Relaxed structures from a DFT study of gaseous ZnCl2(thf); name: dichloro(tetrahydrofuran)zinc

They can include metastable forms and fragments. An ion may have rearranged or come apart. Learned potentials proposed many of the starting structures.

The neutral form of ZnCl2(thf) (4 C, 2 Cl, 8 H, 1 O and 1 Zn atoms, singlet), relaxed in ωB97X-D3(BJ):
16
pbc="F F F"
Zn 0.136 -2.53 0.499
Cl -0.77 -2.706 2.427
Cl 1.496 -3.286 -0.966
C -0.025 1.339 0.723
C 0.863 1.13 -0.53
C 0.183 -0.014 -1.287
O -0.552 -0.73 -0.27
C -1.128 0.286 0.582
H 0.551 1.171 1.644
H -0.449 2.352 0.778
H 0.936 2.033 -1.154
H 1.885 0.844 -0.242
H 0.866 -0.727 -1.765
H -0.546 0.355 -2.028
H -2.019 0.684 0.069
H -1.429 -0.2 1.519

The cation of ZnCl2(thf) (4 C, 2 Cl, 8 H, 1 O and 1 Zn atoms, charge +1, doublet), relaxed in ωB97X-D3(BJ):
16
pbc="F F F"
Zn -0.283 -2.494 0.194
Cl -1.136 -4.043 1.503
Cl 0.19 -4.374 -0.848
C -0.419 1.683 0.343
C 0.781 1.472 -0.586
C 0.578 0.056 -1.093
O -0.076 -0.631 0.047
C -0.538 0.35 1.059
H -0.268 2.506 1.054
H -1.332 1.893 -0.235
H 0.81 2.193 -1.414
H 1.728 1.551 -0.03
H 1.504 -0.491 -1.318
H -0.117 -0.002 -1.944
H -1.561 0.069 1.345
H 0.138 0.263 1.923

The anion of ZnCl2(thf) (4 C, 2 Cl, 8 H, 1 O and 1 Zn atoms, charge -1, doublet), relaxed in ωB97X-D3(BJ):
16
pbc="F F F"
Zn -0.041 -2.774 0.404
Cl -0.654 -2.303 2.583
Cl 2.165 -2.189 -0.022
C 0.147 0.985 0.767
C 0.811 0.99 -0.625
C -0.038 -0.008 -1.439
O -0.934 -0.629 -0.511
C -1.212 0.348 0.492
H 0.706 0.334 1.457
H 0.063 1.988 1.215
H 0.788 1.992 -1.085
H 1.855 0.653 -0.566
H 0.559 -0.805 -1.901
H -0.634 0.507 -2.218
H -1.938 1.087 0.093
H -1.643 -0.175 1.355
